Relaxed structures: I41/a CaZnF4(001) on Cmcm Ta3N5(110)

2 cells of CaZnF4(001) on 1 of Ta3N5(110), with [100] along [1-10]; the film is strained by +4.5% and −2.0% in the plane and −0.7% along its normal. The learned potential PET-MAD placed the film on the substrate, for up to three pairs of terminations. DFT then relaxed up to 6 Å on each side of the interface, with the rest of the substrate held and the rest of the film rigid, and the same atoms of each slab alone.

The strained slab of I41/a CaZnF4(001) alone (14 Ca, 56 F and 14 Zn atoms), relaxed in r2SCAN+rVV10:
84
Lattice="5.4743 0 0 0 10.272 0 0 0 32" pbc="T T F"
F 4.558 0.991 6.925
F 1.851 3.949 6.925
F 4.558 6.129 6.923
F 1.849 9.087 6.925
Zn 3.206 5.037 7.677
Zn 3.205 10.173 7.677
Ca 0.468 2.469 7.931
Ca 0.467 7.606 7.931
F 2.232 1.245 8.714
F 4.182 3.698 8.716
F 2.232 6.38 8.713
F 4.18 8.834 8.716
F 5.011 1.264 9.671
F 1.404 3.677 9.672
F 5.01 6.399 9.671
F 1.402 8.813 9.673
Ca 3.203 2.467 10.509
Ca 3.203 7.603 10.508
Zn 0.465 5.036 10.662
Zn 0.465 10.172 10.664
F 1.919 0.826 11.534
F 4.5 4.096 11.539
F 1.918 5.961 11.533
F 4.5 9.231 11.538
F 4.532 1.531 12.303
F 1.885 3.39 12.306
F 4.532 6.667 12.303
F 1.885 8.525 12.306
Zn 0.468 2.463 13.249
Zn 0.468 7.599 13.249
Ca 3.206 5.03 13.308
Ca 3.206 10.166 13.308
F 1.446 1.139 14.265
F 4.968 3.788 14.265
F 1.446 6.275 14.265
F 4.968 8.924 14.265
F 4.183 1.138 15.028
F 2.23 3.787 15.028
F 4.183 6.274 15.028
F 2.23 8.923 15.028
Zn 3.205 2.461 16.044
Ca 0.469 5.03 15.985
Zn 3.205 7.597 16.044
Ca 0.469 10.166 15.985
F 1.796 1.53 16.991
F 4.621 3.39 16.986
F 1.796 6.666 16.991
F 4.621 8.526 16.986
F 4.622 0.822 17.73
F 1.795 4.099 17.726
F 4.622 5.957 17.73
F 1.795 9.235 17.726
Ca 0.469 2.462 18.732
Zn 3.205 5.031 18.673
Ca 0.469 7.598 18.732
Zn 3.205 10.167 18.673
F 2.23 1.22 19.688
F 4.183 3.707 19.689
F 2.23 6.356 19.688
F 4.183 8.843 19.689
F 4.982 1.253 20.495
F 1.433 3.674 20.495
F 4.982 6.389 20.495
F 1.433 8.81 20.495
Ca 3.205 2.462 21.436
Ca 3.205 7.599 21.436
Zn 0.469 5.031 21.478
Zn 0.469 10.167 21.478
F 1.937 0.785 22.351
F 4.481 4.135 22.353
F 1.937 5.921 22.351
F 4.481 9.271 22.353
F 4.54 1.531 23.277
F 1.876 3.393 23.278
F 4.54 6.667 23.277
F 1.876 8.529 23.278
Ca 3.206 5.031 24.106
Ca 3.206 10.167 24.106
Zn 0.468 2.464 24.281
Zn 0.468 7.6 24.281
F 1.628 1.189 25.077
F 4.79 3.745 25.076
F 1.628 6.325 25.077
F 4.79 8.881 25.076
